Relaxed crystal structures

YScO2 (R-3m), relaxed in r2SCAN:
{"group": "R-3m", "cell": {"a": 3.56, "c": 18.27}, "sites": [["Y", "3a", 0, 0, 0], ["Sc", "3b", 0, 0, 0.5], ["O", "6c", 0, 0, 0.3899]]}

MgAuO2 (Cmmm), relaxed in r2SCAN:
{"group": "Cmmm", "cell": {"a": 5.636, "b": 11.211, "c": 3.028}, "sites": [["Mg", "4e", 0.25, 0.25, 0], ["Au", "2c", 0.5, 0, 0.5], ["Au", "2d", 0, 0, 0.5], ["O", "4i", 0, 0.1179, 0], ["O", "4j", 0, 0.3125, 0.5]]}

Sc3MgRu2 (P4/mmm), relaxed in r2SCAN:
{"group": "P4/mmm", "cell": {"a": 3.242, "c": 10.779}, "sites": [["Sc", "1a", 0, 0, 0], ["Sc", "2g", 0, 0, 0.2853], ["Mg", "1d", 0.5, 0.5, 0.5], ["Ru", "2h", 0.5, 0.5, 0.1525]]}

Sc5MgAl4 (P4/mmm), relaxed in r2SCAN:
{"group": "P4/mmm", "cell": {"a": 3.409, "c": 17.108}, "sites": [["Sc", "1a", 0, 0, 0], ["Sc", "2g", 0, 0, 0.1934], ["Sc", "2g", 0, 0, 0.3896], ["Mg", "1d", 0.5, 0.5, 0.5], ["Al", "2h", 0.5, 0.5, 0.0966], ["Al", "2h", 0.5, 0.5, 0.2926]]}

Cu2Mg11O13 (Immm), relaxed in r2SCAN:
{"group": "Immm", "cell": {"a": 2.971, "b": 4.192, "c": 38.59}, "sites": [["Cu", "4i", 0, 0, 0.1538], ["Mg", "2a", 0, 0, 0], ["Mg", "4i", 0, 0, 0.0767], ["Mg", "4i", 0, 0, 0.231], ["Mg", "4i", 0, 0, 0.308], ["Mg", "4i", 0, 0, 0.3844], ["Mg", "4i", 0, 0, 0.4615], ["O", "2d", 0.5, 0, 0.5], ["O", "4j", 0.5, 0, 0.0384], ["O", "4j", 0.5, 0, 0.1145], ["O", "4j", 0.5, 0, 0.1931], ["O", "4j", 0.5, 0, 0.2694], ["O", "4j", 0.5, 0, 0.3462], ["O", "4j", 0.5, 0, 0.423]]}

Cu2Mg11O13 (C2/m), relaxed in r2SCAN:
{"group": "I2/m", "cell": {"a": 2.996, "b": 4.159, "c": 38.886, "beta": 87.19}, "sites": [["Cu", "4i", -0.0182, 0, 0.1537], ["Mg", "2a", 0, 0, 0], ["Mg", "4i", -0.0501, 0, 0.0764], ["Mg", "4i", 0.0133, 0, 0.231], ["Mg", "4i", -0.0071, 0, 0.3076], ["Mg", "4i", 0.0435, 0, 0.3851], ["Mg", "4i", 0.0247, 0, 0.4617], ["O", "2b", 0, 0.5, 0], ["O", "4i", 0.476, 0, 0.0382], ["O", "4i", 0.4119, 0, 0.1136], ["O", "4i", 0.5516, 0, 0.1937], ["O", "4i", 0.4893, 0, 0.2692], ["O", "4i", 0.5183, 0, 0.3464], ["O", "4i", 0.547, 0, 0.4235]]}

CuMgO2 (Cmme), relaxed in r2SCAN:
{"group": "Cmme", "cell": {"a": 6.057, "b": 8.142, "c": 3.044}, "sites": [["Cu", "4e", 0.25, 0.25, 0], ["Mg", "4d", 0, 0, 0.5], ["O", "4a", 0.25, 0, 0], ["O", "4g", 0, 0.25, 0.4049]]}

Cu5Sc5O13 (P1), relaxed in r2SCAN:
{"group": "P1", "cell": {"a": 5.746, "b": 5.948, "c": 8.7, "alpha": 71.33, "beta": 70.72, "gamma": 81.22}, "sites": [["Cu", "1a", 0, 0, 0], ["Cu", "1a", 0.1607, 1.0005, 0.6287], ["Cu", "1a", 0.3542, 0.0088, 0.241], ["Cu", "1a", 0.5575, 0.9999, 0.8451], ["Cu", "1a", 0.7498, 0.0158, 0.4427], ["Sc", "1a", 0.0625, 0.5143, 0.3304], ["Sc", "1a", 0.2614, 0.458, 0.9443], ["Sc", "1a", 0.4609, 0.5546, 0.5241], ["Sc", "1a", 0.6644, 0.5122, 0.1281], ["Sc", "1a", 0.8618, 0.4601, 0.738], ["O", "1a", 0.1628, 0.6696, 0.7118], ["O", "1a", 0.1646, 0.3329, 0.5537], ["O", "1a", 0.2901, 0.056, 0.038], ["O", "1a", 0.3417, 0.3327, 0.1845], ["O", "1a", 0.3871, 0.6871, 0.2848], ["O", "1a", 0.4239, 0.9564, 0.4463], ["O", "1a", 0.5275, 0.3359, 0.7482], ["O", "1a", 0.5728, 0.6648, 0.8963], ["O", "1a", 0.7429, 0.3426, 0.3712], ["O", "1a", 0.8136, 0.69, 0.4995], ["O", "1a", 0.8955, 0.0487, 0.8035], ["O", "1a", 0.9146, 0.3236, 0.9792], ["O", "1a", 0.9913, 0.6704, 0.0929]]}
